Relaxed point defects in BiPb3Te4 (Pm-3m)

Each is one defect in a periodic cell, named by the atoms that it adds and removes. Nearby atoms may have rearranged, and its site needn't be the most stable one. Unless it was free, the lattice is the bulk crystal's, which may come from another functional.

One interstitial H atom (BiHPb3Te4), relaxed in r2SCAN+rVV10 with the lattice free:
9
Lattice="-0.0001 0.0001 6.3831 6.7633 -0.4752 6.3833 -0.4678 6.722 6.383" pbc="T T T"
Te 0.156 0.053 3.207
H 1.505 1.362 6.399
Pb 2.848 2.884 6.399
Pb 3.33 -0.128 9.59
Te 3.214 2.986 9.59
Pb 6.274 3.124 9.59
Te 6.483 3.197 12.782
Bi 6.292 6.185 12.782
Te 3.312 6.329 12.782
